Relaxed structures: P42/ncm AuI(001) on P63mc CdSe(10-10)

5 cells of AuI(001) on 3 of CdSe(10-10), with [100] along [1-210]; the film is strained by +1.2% and −1.1% in the plane and +0.1% along its normal. The learned potential PET-MAD placed the film on the substrate, for up to three pairs of terminations. DFT then relaxed up to 6 Å on each side of the interface, with the rest of the substrate held and the rest of the film rigid, and the same atoms of each slab alone.

The interface (30 Au, 36 Cd, 30 I and 36 Se atoms), relaxed in r2SCAN+rVV10:
132
Lattice="4.3285 0 0 0 21.146 0 0 0 56" pbc="T T F"
Se 2.163 4.154 7.301
Se 2.163 11.203 7.301
Se 2.163 18.252 7.301
Cd 2.167 6.535 8.138
Cd 2.167 13.584 8.138
Cd 2.167 20.633 8.138
Cd 0 3.524 8.649
Cd 0 10.572 8.649
Cd 0 17.621 8.649
Se 0.001 0.805 8.769
Se 0.001 7.853 8.769
Se 0.001 14.902 8.769
Se 4.328 4.354 11.203
Se 4.328 11.402 11.203
Se 4.328 18.451 11.203
Cd 0.001 7.003 11.288
Cd 0.001 14.052 11.288
Cd 0.001 21.1 11.288
Se 2.164 0.87 12.481
Cd 2.164 3.523 12.481
Se 2.164 7.919 12.481
Cd 2.164 10.571 12.481
Se 2.164 14.967 12.481
Cd 2.164 17.62 12.481
Cd 2.164 -0.002 14.98
Se 2.164 4.394 14.98
Cd 2.164 7.047 14.98
Se 2.164 11.443 14.98
Cd 2.164 14.096 14.98
Se 2.164 18.492 14.98
Se 0 0.87 16.229
Cd 0 3.523 16.229
Se 0 7.919 16.229
Cd 0 10.571 16.229
Se 0 14.967 16.229
Cd 0 17.62 16.229
Cd 0 -0.002 18.728
Se 0 4.394 18.728
Cd 0 7.047 18.728
Se 0 11.443 18.728
Cd 0 14.096 18.728
Se 0 18.492 18.728
Se 2.164 0.87 19.978
Cd 2.164 3.523 19.978
Se 2.164 7.919 19.978
Cd 2.164 10.571 19.978
Se 2.164 14.967 19.978
Cd 2.164 17.62 19.978
Cd 2.164 -0.002 22.477
Se 2.164 4.394 22.477
Cd 2.164 7.047 22.477
Se 2.164 11.443 22.477
Cd 2.164 14.096 22.477
Se 2.164 18.492 22.477
Se 0 0.856 23.706
Cd 0 3.505 23.688
Se 0.002 7.901 23.733
Cd 0 10.56 23.711
Se 4.327 14.933 23.733
Cd 0 17.582 23.681
Cd 0.006 0.011 26.228
Se 0.002 4.337 26.217
Se 4.318 18.451 26.197
Cd 0.023 7.055 26.268
Se 0.009 11.392 26.253
Cd 4.322 14.127 26.279
Cd 2.164 3.057 26.915
Cd 2.174 10.081 26.922
Cd 2.152 17.193 26.942
Se 2.169 0.615 27.566
Se 2.189 7.644 27.62
Se 2.157 14.757 27.613
I 0.142 5.077 30.185
I 4.279 17.738 30.188
I 4.309 9.316 30.327
I 0.07 13.473 30.405
I 0.008 0.836 30.532
Au 3.422 4.076 32.407
Au 1.165 6.122 32.388
Au 3.268 16.686 32.401
Au 0.98 18.741 32.426
Au 1.228 1.97 32.536
Au 3.234 8.229 32.461
Au 1.061 10.332 32.503
Au 3.271 12.439 32.532
Au 1.172 14.587 32.497
Au 3.138 20.841 32.543
I 2.411 3.033 34.611
I 2.152 7.158 34.601
I 2.279 15.659 34.618
I 1.978 19.784 34.634
I 2.149 11.382 34.656
I 0.029 0.827 37.367
I 0.029 5.057 37.367
I 0.029 9.286 37.367
I 0.029 13.515 37.367
I 0.029 17.744 37.367
Au 3.28 1.891 39.512
Au 1.113 4.005 39.516
Au 3.28 6.12 39.512
Au 1.113 8.234 39.516
Au 3.28 10.35 39.512
Au 1.113 12.463 39.516
Au 3.28 14.579 39.512
Au 1.113 16.693 39.516
Au 3.28 18.808 39.512
Au 1.113 20.922 39.516
I 2.196 2.947 41.659
I 2.196 7.176 41.659
I 2.196 11.405 41.659
I 2.196 15.634 41.659
I 2.196 19.864 41.659
I 0.03 0.839 44.378
I 0.03 5.069 44.378
I 0.03 9.298 44.378
I 0.03 13.527 44.378
I 0.03 17.756 44.378
Au 1.12 1.894 46.537
Au 3.274 3.999 46.533
Au 1.12 6.123 46.537
Au 3.274 8.229 46.533
Au 1.12 10.352 46.537
Au 3.274 12.458 46.533
Au 1.12 14.581 46.537
Au 3.274 16.687 46.533
Au 1.12 18.811 46.537
Au 3.274 20.916 46.533
I 2.201 2.946 48.702
I 2.201 7.175 48.702
I 2.201 11.404 48.702
I 2.201 15.633 48.702
I 2.201 19.862 48.702

The strained slab of P42/ncm AuI(001) alone (30 Au and 30 I atoms), relaxed in r2SCAN+rVV10:
60
Lattice="4.3285 0 0 0 21.146 0 0 0 32" pbc="T T F"
I 0.035 0.826 6.828
I 0.035 5.055 6.828
I 0.035 9.284 6.828
I 0.035 13.514 6.828
I 0.035 17.743 6.828
Au 1.113 1.88 8.982
Au 3.284 4 8.981
Au 1.113 6.109 8.982
Au 3.284 8.23 8.981
Au 1.113 10.338 8.982
Au 3.284 12.459 8.981
Au 1.113 14.567 8.982
Au 3.284 16.688 8.981
Au 1.113 18.797 8.982
Au 3.284 20.917 8.981
I 2.198 2.941 11.124
I 2.198 7.17 11.124
I 2.198 11.4 11.124
I 2.198 15.629 11.124
I 2.198 19.858 11.124
I 0.037 0.826 13.847
I 0.037 5.055 13.847
I 0.037 9.284 13.847
I 0.037 13.514 13.847
I 0.037 17.743 13.847
Au 3.288 1.89 15.992
Au 1.12 4.004 15.996
Au 3.288 6.119 15.992
Au 1.12 8.233 15.996
Au 3.288 10.348 15.992
Au 1.12 12.462 15.996
Au 3.288 14.577 15.992
Au 1.12 16.691 15.996
Au 3.288 18.807 15.992
Au 1.12 20.921 15.996
I 2.203 2.945 18.139
I 2.203 7.175 18.139
I 2.203 11.404 18.139
I 2.203 15.633 18.139
I 2.203 19.862 18.139
I 0.037 0.838 20.858
I 0.037 5.067 20.858
I 0.037 9.296 20.858
I 0.037 13.526 20.858
I 0.037 17.755 20.858
Au 1.128 1.893 23.017
Au 3.281 3.998 23.013
Au 1.128 6.122 23.017
Au 3.281 8.227 23.013
Au 1.128 10.351 23.017
Au 3.281 12.457 23.013
Au 1.128 14.58 23.017
Au 3.281 16.686 23.013
Au 1.128 18.809 23.017
Au 3.281 20.915 23.013
I 2.208 2.944 25.182
I 2.208 7.173 25.182
I 2.208 11.403 25.182
I 2.208 15.632 25.182
I 2.208 19.861 25.182
